Relaxed structures: NiIn2

Biaxial strain was applied to NiIn2 in the (001) plane. Positive strain is tensile. The atoms and the rest of the lattice relaxed, so that the only stress is the imposed one.

NiIn2 (Fm-3m), relaxed in vdW-DF3-opt1 (Quantum ESPRESSO):
{"group": "Fm-3m", "cell": {"a": 6.13}, "sites": [["In", "8c", 0.25, 0.25, 0.25], ["Ni", "4a", 0, 0, 0]]}

NiIn2 (Fm-3m), relaxed in BLYP (VASP):
{"group": "Fm-3m", "cell": {"a": 6.39}, "sites": [["In", "8c", 0.25, 0.25, 0.25], ["Ni", "4a", 0, 0, 0]]}

NiIn2 (Fm-3m), relaxed in r2SCAN+rVV10 (our DFT code):
{"group": "Fm-3m", "cell": {"a": 6.135}, "sites": [["In", "8c", 0.25, 0.25, 0.25], ["Ni", "4a", 0, 0, 0]]}

NiIn2 (Fm-3m), relaxed in WC (SIESTA):
{"group": "Fm-3m", "cell": {"a": 6.144}, "sites": [["In", "8c", 0.25, 0.25, 0.25], ["Ni", "4a", 0, 0, 0]]}

NiIn2 (Fm-3m), -1% biaxial strain in the (001) plane, relaxed in r2SCAN (our DFT code):
{"group": "I4/mmm", "cell": {"a": 4.316, "c": 6.216}, "sites": [["In", "4d", 0, 0.5, 0.25], ["Ni", "2a", 0, 0, 0]]}

NiIn2 (Fm-3m), -1% biaxial strain in the (001) plane, relaxed in PBEsol (our DFT code):
{"group": "I4/mmm", "cell": {"a": 4.29, "c": 6.181}, "sites": [["In", "4d", 0, 0.5, 0.25], ["Ni", "2a", 0, 0, 0]]}

NiIn2 (Fm-3m), -1% biaxial strain in the (001) plane, relaxed in vdW-DF3-opt1 (Quantum ESPRESSO):
{"group": "I4/mmm", "cell": {"a": 4.291, "c": 6.185}, "sites": [["In", "4d", 0, 0.5, 0.25], ["Ni", "2a", 0, 0, 0]]}

NiIn2 (Fm-3m), -1% biaxial strain in the (001) plane, relaxed in r2SCAN+rVV10 (our DFT code):
{"group": "I4/mmm", "cell": {"a": 4.295, "c": 6.188}, "sites": [["In", "4d", 0, 0.5, 0.25], ["Ni", "2a", 0, 0, 0]]}

NiIn2 (Fm-3m), -1% biaxial strain in the (001) plane, relaxed in HSE06 (our DFT code):
{"group": "I4/mmm", "cell": {"a": 4.316, "c": 6.199}, "sites": [["In", "4d", 0, 0.5, 0.25], ["Ni", "2a", 0, 0, 0]]}

NiIn2 (Fm-3m), -1% biaxial strain in the (001) plane, relaxed in WC (SIESTA):
{"group": "I4/mmm", "cell": {"a": 4.301, "c": 6.196}, "sites": [["In", "4d", 0, 0.5, 0.25], ["Ni", "2a", 0, 0, 0]]}

NiIn2 (Fm-3m), +1% biaxial strain in the (001) plane, relaxed in r2SCAN (our DFT code):
{"group": "I4/mmm", "cell": {"a": 4.403, "c": 6.118}, "sites": [["In", "4d", 0, 0.5, 0.25], ["Ni", "2a", 0, 0, 0]]}

NiIn2 (Fm-3m), +1% biaxial strain in the (001) plane, relaxed in PBEsol (our DFT code):
{"group": "I4/mmm", "cell": {"a": 4.377, "c": 6.082}, "sites": [["In", "4d", 0, 0.5, 0.25], ["Ni", "2a", 0, 0, 0]]}

NiIn2 (Fm-3m), +1% biaxial strain in the (001) plane, relaxed in vdW-DF3-opt1 (Quantum ESPRESSO):
{"group": "I4/mmm", "cell": {"a": 4.378, "c": 6.083}, "sites": [["In", "4d", 0, 0.5, 0.25], ["Ni", "2a", 0, 0, 0]]}

NiIn2 (Fm-3m), +1% biaxial strain in the (001) plane, relaxed in r2SCAN+rVV10 (our DFT code):
{"group": "I4/mmm", "cell": {"a": 4.382, "c": 6.088}, "sites": [["In", "4d", 0, 0.5, 0.25], ["Ni", "2a", 0, 0, 0]]}

NiIn2 (Fm-3m), +1% biaxial strain in the (001) plane, relaxed in HSE06 (our DFT code):
{"group": "I4/mmm", "cell": {"a": 4.403, "c": 6.134}, "sites": [["In", "4d", 0, 0.5, 0.25], ["Ni", "2a", 0, 0, 0]]}

NiIn2 (Fm-3m), +1% biaxial strain in the (001) plane, relaxed in WC (SIESTA):
{"group": "I4/mmm", "cell": {"a": 4.388, "c": 6.093}, "sites": [["In", "4d", 0, 0.5, 0.25], ["Ni", "2a", 0, 0, 0]]}

NiIn2 (Fm-3m), +2% biaxial strain in the (001) plane, relaxed in r2SCAN (our DFT code):
{"group": "I4/mmm", "cell": {"a": 4.446, "c": 6.075}, "sites": [["In", "4d", 0, 0.5, 0.25], ["Ni", "2a", 0, 0, 0]]}

NiIn2 (Fm-3m), +2% biaxial strain in the (001) plane, relaxed in PBEsol (our DFT code):
{"group": "I4/mmm", "cell": {"a": 4.42, "c": 6.038}, "sites": [["In", "4d", 0, 0.5, 0.25], ["Ni", "2a", 0, 0, 0]]}

NiIn2 (Fm-3m), +2% biaxial strain in the (001) plane, relaxed in vdW-DF3-opt1 (Quantum ESPRESSO):
{"group": "I4/mmm", "cell": {"a": 4.421, "c": 6.039}, "sites": [["In", "4d", 0, 0.5, 0.25], ["Ni", "2a", 0, 0, 0]]}

NiIn2 (Fm-3m), +2% biaxial strain in the (001) plane, relaxed in BLYP (VASP):
{"group": "I4/mmm", "cell": {"a": 4.609, "c": 6.299}, "sites": [["In", "4d", 0, 0.5, 0.25], ["Ni", "2a", 0, 0, 0]]}

NiIn2 (Fm-3m), +2% biaxial strain in the (001) plane, relaxed in r2SCAN+rVV10 (our DFT code):
{"group": "I4/mmm", "cell": {"a": 4.425, "c": 6.044}, "sites": [["In", "4d", 0, 0.5, 0.25], ["Ni", "2a", 0, 0, 0]]}

NiIn2 (Fm-3m), +2% biaxial strain in the (001) plane, relaxed in HSE06 (our DFT code):
{"group": "I4/mmm", "cell": {"a": 4.446, "c": 6.102}, "sites": [["In", "4d", 0, 0.5, 0.25], ["Ni", "2a", 0, 0, 0]]}

NiIn2 (Fm-3m), +2% biaxial strain in the (001) plane, relaxed in WC (SIESTA):
{"group": "I4/mmm", "cell": {"a": 4.431, "c": 6.046}, "sites": [["In", "4d", 0, 0.5, 0.25], ["Ni", "2a", 0, 0, 0]]}

NiIn2 (Fm-3m), +2% biaxial strain in the (001) plane, other dimensions held, relaxed in r2SCAN (our DFT code):
{"group": "I4/mmm", "cell": {"a": 4.446, "c": 6.165}, "sites": [["In", "4d", 0, 0.5, 0.25], ["Ni", "2a", 0, 0, 0]]}

NiIn2 (Fm-3m), +2% biaxial strain in the (001) plane, other dimensions held, relaxed in PBEsol (our DFT code):
{"group": "I4/mmm", "cell": {"a": 4.42, "c": 6.129}, "sites": [["In", "4d", 0, 0.5, 0.25], ["Ni", "2a", 0, 0, 0]]}

NiIn2 (Fm-3m), +2% biaxial strain in the (001) plane, other dimensions held, relaxed in vdW-DF3-opt1 (Quantum ESPRESSO):
{"group": "I4/mmm", "cell": {"a": 4.421, "c": 6.13}, "sites": [["In", "4d", 0, 0.5, 0.25], ["Ni", "2a", 0, 0, 0]]}

NiIn2 (Fm-3m), +2% biaxial strain in the (001) plane, other dimensions held, relaxed in r2SCAN+rVV10 (our DFT code):
{"group": "I4/mmm", "cell": {"a": 4.425, "c": 6.135}, "sites": [["In", "4d", 0, 0.5, 0.25], ["Ni", "2a", 0, 0, 0]]}

NiIn2 (Fm-3m), +2% biaxial strain in the (001) plane, other dimensions held, relaxed in HSE06 (our DFT code):
{"group": "I4/mmm", "cell": {"a": 4.446, "c": 6.165}, "sites": [["In", "4d", 0, 0.5, 0.25], ["Ni", "2a", 0, 0, 0]]}

NiIn2 (Fm-3m), +2% biaxial strain in the (001) plane, other dimensions held, relaxed in WC (SIESTA):
{"group": "I4/mmm", "cell": {"a": 4.431, "c": 6.144}, "sites": [["In", "4d", 0, 0.5, 0.25], ["Ni", "2a", 0, 0, 0]]}
